Relaxed structures from a DFT study of NH3 adsorbed on bare Au(111)

They can include metastable forms and reference structures, such as a clean host or a free molecule. Learned potentials proposed many of the starting structures, and made any amorphous part.

A slab (Au64H3N), relaxed in r2SCAN+rVV10 with the first 32 atoms held:
68
Lattice="11.5975 0 0 -5.7987 10.0437 0 0 0 24" pbc="T T F"
Au 0 1.674 5
Au 2.899 1.674 5
Au 5.799 1.674 5
Au 8.698 1.674 5
Au -1.45 4.185 5
Au 1.45 4.185 5
Au 4.349 4.185 5
Au 7.248 4.185 5
Au -2.899 6.696 5
Au 0 6.696 5
Au 2.899 6.696 5
Au 5.799 6.696 5
Au -4.349 9.207 5
Au -1.45 9.207 5
Au 1.45 9.207 5
Au 4.349 9.207 5
Au 1.45 0.837 7.367
Au 4.349 0.837 7.367
Au 7.248 0.837 7.367
Au 10.148 0.837 7.367
Au 0 3.348 7.367
Au 2.899 3.348 7.367
Au 5.799 3.348 7.367
Au 8.698 3.348 7.367
Au -1.45 5.859 7.367
Au 1.45 5.859 7.367
Au 4.349 5.859 7.367
Au 7.248 5.859 7.367
Au -2.899 8.37 7.367
Au 0 8.37 7.367
Au 2.899 8.37 7.367
Au 5.799 8.37 7.367
Au 2.842 0.03 9.707
Au 5.745 0.033 9.713
Au 8.648 0.031 9.709
Au 11.543 0.032 9.719
Au 1.394 2.539 9.707
Au 4.294 2.543 9.718
Au 7.194 2.543 9.72
Au 10.096 2.54 9.71
Au -0.056 5.068 9.746
Au 2.845 5.053 9.713
Au 5.744 5.054 9.718
Au 8.643 5.052 9.713
Au -1.493 7.558 9.746
Au 1.382 7.558 9.746
Au 4.296 7.567 9.708
Au 7.193 7.568 9.706
Au -0.078 1.716 12.106
Au 2.818 1.718 12.11
Au 5.719 1.729 12.11
Au 8.621 1.719 12.108
Au -1.549 4.205 12.089
Au 1.393 4.202 12.086
Au 4.276 4.227 12.109
Au 7.161 4.227 12.11
Au -3.015 6.735 12.086
Au -0.082 6.744 12.137
Au 2.855 6.736 12.087
Au 5.719 6.745 12.11
Au -4.43 9.254 12.103
Au -1.54 9.287 12.088
Au 1.385 9.284 12.087
Au 4.274 9.254 12.106
N -0.069 6.74 14.471
H 0.614 6.072 14.809
H -0.985 6.483 14.821
H 0.17 7.663 14.815

A slab (Au64H3N), relaxed in r2SCAN+rVV10 with the first 32 atoms held:
68
Lattice="11.5975 0 0 -5.7987 10.0437 0 0 0 24" pbc="T T F"
Au 0 1.674 5
Au 2.899 1.674 5
Au 5.799 1.674 5
Au 8.698 1.674 5
Au -1.45 4.185 5
Au 1.45 4.185 5
Au 4.349 4.185 5
Au 7.248 4.185 5
Au -2.899 6.696 5
Au 0 6.696 5
Au 2.899 6.696 5
Au 5.799 6.696 5
Au -4.349 9.207 5
Au -1.45 9.207 5
Au 1.45 9.207 5
Au 4.349 9.207 5
Au 1.45 0.837 7.367
Au 4.349 0.837 7.367
Au 7.248 0.837 7.367
Au 10.148 0.837 7.367
Au 0 3.348 7.367
Au 2.899 3.348 7.367
Au 5.799 3.348 7.367
Au 8.698 3.348 7.367
Au -1.45 5.859 7.367
Au 1.45 5.859 7.367
Au 4.349 5.859 7.367
Au 7.248 5.859 7.367
Au -2.899 8.37 7.367
Au 0 8.37 7.367
Au 2.899 8.37 7.367
Au 5.799 8.37 7.367
Au 2.843 0.031 9.718
Au 5.744 0.031 9.72
Au 8.646 0.028 9.709
Au 11.541 0.028 9.708
Au 1.395 2.542 9.713
Au 4.293 2.543 9.717
Au 7.192 2.54 9.713
Au 10.091 2.558 9.746
Au -0.068 5.047 9.745
Au 8.654 5.046 9.746
Au 2.846 5.056 9.708
Au 5.743 5.056 9.707
Au -1.504 7.565 9.713
Au 1.399 7.563 9.71
Au 4.294 7.564 9.719
Au 7.19 7.563 9.707
Au -0.058 1.69 12.087
Au 2.826 1.715 12.109
Au 5.71 1.715 12.109
Au 8.598 1.691 12.088
Au -1.534 4.229 12.136
Au 1.405 4.224 12.087
Au 4.269 4.233 12.11
Au 7.132 4.223 12.087
Au 2.823 6.741 12.106
Au 5.717 6.742 12.104
Au -2.992 6.775 12.087
Au -0.067 6.77 12.088
Au 1.371 9.249 12.108
Au 4.27 9.247 12.106
Au -4.432 9.25 12.11
Au -1.531 9.26 12.109
N -1.526 4.23 14.473
H -1.579 3.277 14.812
H -0.673 4.657 14.815
H -2.321 4.752 14.822

A slab (Au64H3N), relaxed in r2SCAN+rVV10 with the first 32 atoms held:
68
Lattice="11.5975 0 0 -5.7987 10.0437 0 0 0 24" pbc="T T F"
Au 0 1.674 5
Au 2.899 1.674 5
Au 5.799 1.674 5
Au 8.698 1.674 5
Au -1.45 4.185 5
Au 1.45 4.185 5
Au 4.349 4.185 5
Au 7.248 4.185 5
Au -2.899 6.696 5
Au 0 6.696 5
Au 2.899 6.696 5
Au 5.799 6.696 5
Au -4.349 9.207 5
Au -1.45 9.207 5
Au 1.45 9.207 5
Au 4.349 9.207 5
Au 1.45 0.837 7.367
Au 4.349 0.837 7.367
Au 7.248 0.837 7.367
Au 10.148 0.837 7.367
Au 0 3.348 7.367
Au 2.899 3.348 7.367
Au 5.799 3.348 7.367
Au 8.698 3.348 7.367
Au -1.45 5.859 7.367
Au 1.45 5.859 7.367
Au 4.349 5.859 7.367
Au 7.248 5.859 7.367
Au -2.899 8.37 7.367
Au 0 8.37 7.367
Au 2.899 8.37 7.367
Au 5.799 8.37 7.367
Au 2.846 0.033 9.713
Au 5.748 0.031 9.71
Au 8.643 0.032 9.719
Au 11.54 0.03 9.707
Au 1.394 2.542 9.718
Au 4.294 2.542 9.719
Au 7.197 2.54 9.71
Au 10.091 2.54 9.708
Au -0.054 5.053 9.713
Au 2.844 5.054 9.718
Au 5.743 5.052 9.713
Au 8.642 5.068 9.746
Au -1.518 7.558 9.746
Au 1.397 7.567 9.708
Au 4.294 7.568 9.707
Au 7.205 7.558 9.746
Au -0.083 1.718 12.11
Au 2.819 1.729 12.109
Au 5.721 1.718 12.108
Au 8.619 1.716 12.106
Au -1.507 4.203 12.086
Au 1.376 4.227 12.109
Au 4.261 4.227 12.109
Au 7.149 4.203 12.088
Au -2.983 6.743 12.137
Au -0.045 6.737 12.088
Au 2.819 6.745 12.11
Au 5.683 6.735 12.086
Au -4.441 9.287 12.087
Au -1.516 9.283 12.089
Au 1.374 9.254 12.107
Au 4.268 9.254 12.104
N -2.979 6.735 14.472
H -3.006 5.781 14.811
H -3.789 7.234 14.821
H -2.139 7.185 14.816

A slab (Au64H3N), relaxed in rev-vdW-DF2 with the first 32 atoms held:
68
Lattice="11.688 0 0 -5.844 10.1221 0 0 0 24.1872" pbc="T T F"
Au 0 1.687 5.039
Au 2.922 1.687 5.039
Au 5.844 1.687 5.039
Au 8.766 1.687 5.039
Au -1.461 4.218 5.039
Au 1.461 4.218 5.039
Au 4.383 4.218 5.039
Au 7.305 4.218 5.039
Au -2.922 6.748 5.039
Au 0 6.748 5.039
Au 2.922 6.748 5.039
Au 5.844 6.748 5.039
Au -4.383 9.279 5.039
Au -1.461 9.279 5.039
Au 1.461 9.279 5.039
Au 4.383 9.279 5.039
Au 1.461 0.844 7.424
Au 4.383 0.844 7.424
Au 7.304 0.844 7.424
Au 10.227 0.844 7.424
Au 0 3.374 7.424
Au 2.922 3.374 7.424
Au 5.844 3.374 7.424
Au 8.766 3.374 7.424
Au -1.461 5.905 7.424
Au 1.461 5.905 7.424
Au 4.383 5.905 7.424
Au 7.304 5.905 7.424
Au -2.922 8.435 7.424
Au 0 8.435 7.424
Au 2.922 8.435 7.424
Au 5.844 8.435 7.424
Au 2.865 0.03 9.782
Au 5.79 0.033 9.788
Au 8.716 0.03 9.785
Au 11.633 0.032 9.794
Au 1.405 2.559 9.783
Au 4.328 2.562 9.793
Au 7.251 2.562 9.795
Au 10.176 2.559 9.785
Au -0.056 5.109 9.822
Au 2.868 5.092 9.788
Au 5.789 5.093 9.793
Au 8.71 5.091 9.788
Au -1.503 7.616 9.822
Au 1.392 7.617 9.822
Au 4.33 7.626 9.783
Au 7.251 7.627 9.782
Au -0.078 1.729 12.198
Au 2.841 1.731 12.201
Au 5.765 1.742 12.202
Au 8.689 1.731 12.2
Au -1.56 4.236 12.179
Au 1.404 4.236 12.178
Au 4.311 4.26 12.201
Au 7.218 4.259 12.202
Au -3.036 6.787 12.178
Au -0.081 6.795 12.238
Au 2.879 6.788 12.177
Au 5.766 6.797 12.201
Au -4.463 9.325 12.195
Au 4.309 9.325 12.198
Au -1.551 9.359 12.178
Au 1.396 9.355 12.179
N -0.07 6.792 14.585
H -0.834 6.208 14.933
H 0.819 6.42 14.926
H -0.191 7.746 14.933

A slab (Au64H3N), relaxed in vdW-DF2 with the first 32 atoms held:
68
Lattice="12.3119 0 0 -6.1559 10.6624 0 0 0 25.4784" pbc="T T F"
Au 0 1.777 5.308
Au 3.078 1.777 5.308
Au 6.156 1.777 5.308
Au 9.234 1.777 5.308
Au -1.539 4.443 5.308
Au 1.539 4.443 5.308
Au 4.617 4.443 5.308
Au 7.694 4.443 5.308
Au -3.078 7.109 5.308
Au 0 7.109 5.308
Au 3.078 7.109 5.308
Au 6.156 7.109 5.308
Au -4.617 9.774 5.308
Au -1.539 9.774 5.308
Au 1.539 9.774 5.308
Au 4.617 9.774 5.308
Au 1.539 0.889 7.821
Au 4.617 0.889 7.821
Au 7.694 0.889 7.821
Au 10.773 0.889 7.821
Au 0 3.554 7.821
Au 3.078 3.554 7.821
Au 6.156 3.554 7.821
Au 9.234 3.554 7.821
Au -1.539 6.22 7.821
Au 1.539 6.22 7.821
Au 4.617 6.22 7.821
Au 7.694 6.22 7.821
Au -3.078 8.886 7.821
Au 0 8.886 7.821
Au 3.078 8.886 7.821
Au 6.156 8.886 7.821
Au 3.011 0.033 10.293
Au 6.097 0.04 10.3
Au 9.187 0.03 10.298
Au 12.255 0.033 10.322
Au 1.48 2.691 10.295
Au 4.555 2.702 10.313
Au 7.637 2.699 10.316
Au 10.723 2.691 10.298
Au 3.023 5.363 10.298
Au 6.094 5.366 10.313
Au 9.17 5.362 10.3
Au 4.565 8.035 10.295
Au 7.633 8.038 10.293
Au -0.06 5.38 10.364
Au -1.588 8.025 10.358
Au 1.466 8.024 10.364
Au -1.675 4.444 12.831
Au 1.501 4.44 12.834
Au -3.243 7.146 12.837
Au 3.06 7.143 12.834
Au -0.104 7.168 12.844
Au -1.656 9.897 12.838
Au 1.47 9.891 12.831
Au -0.085 1.821 12.877
Au 2.98 1.824 12.896
Au 9.152 1.824 12.868
Au 6.06 1.852 12.878
Au 4.543 4.485 12.891
Au 7.582 4.487 12.878
Au 6.066 7.169 12.896
Au -4.711 9.827 12.886
Au 4.536 9.824 12.877
N -0.075 7.15 15.318
H -0.893 6.659 15.671
H 0.763 6.68 15.65
H -0.083 8.104 15.672

A slab (Au64H3N), relaxed in RPBE with the first 32 atoms held:
68
Lattice="11.8724 0 0 -5.9362 10.2818 0 0 0 24.5688" pbc="T T F"
Au 0 1.714 5.119
Au 2.968 1.714 5.119
Au 5.936 1.714 5.119
Au 8.904 1.714 5.119
Au -1.484 4.284 5.119
Au 1.484 4.284 5.119
Au 4.452 4.284 5.119
Au 7.42 4.284 5.119
Au -2.968 6.855 5.119
Au 0 6.855 5.119
Au 2.968 6.855 5.119
Au 5.936 6.855 5.119
Au -4.452 9.425 5.119
Au -1.484 9.425 5.119
Au 1.484 9.425 5.119
Au 4.452 9.425 5.119
Au 1.484 0.857 7.542
Au 4.452 0.857 7.542
Au 7.42 0.857 7.542
Au 10.389 0.857 7.542
Au 0 3.427 7.542
Au 2.968 3.427 7.542
Au 5.936 3.427 7.542
Au 8.904 3.427 7.542
Au -1.484 5.998 7.542
Au 1.484 5.998 7.542
Au 4.452 5.998 7.542
Au 7.42 5.998 7.542
Au -2.968 8.568 7.542
Au 0 8.568 7.542
Au 2.968 8.568 7.542
Au 5.936 8.568 7.542
Au 2.907 0.031 9.931
Au 5.88 0.035 9.937
Au 8.851 0.03 9.934
Au 11.815 0.033 9.944
Au 1.424 2.601 9.932
Au 4.394 2.604 9.943
Au 7.363 2.603 9.944
Au 10.335 2.601 9.934
Au 2.911 5.174 9.937
Au 5.878 5.175 9.943
Au 8.846 5.173 9.937
Au 4.396 7.748 9.932
Au 7.363 7.749 9.931
Au -0.06 5.195 9.979
Au -1.526 7.736 9.981
Au 1.408 7.736 9.98
Au -0.081 1.756 12.388
Au 2.883 1.76 12.392
Au 5.853 1.771 12.392
Au 8.824 1.76 12.388
Au -1.588 4.302 12.366
Au 1.425 4.303 12.365
Au 4.377 4.328 12.392
Au 7.329 4.328 12.392
Au -3.088 6.895 12.366
Au 2.923 6.897 12.364
Au 5.854 6.905 12.392
Au -4.537 9.474 12.387
Au -1.58 9.51 12.365
Au 1.416 9.505 12.367
Au 4.375 9.474 12.388
Au -0.086 6.904 12.459
N -0.077 6.898 14.934
H -0.743 6.212 15.291
H 0.851 6.661 15.286
H -0.335 7.817 15.294
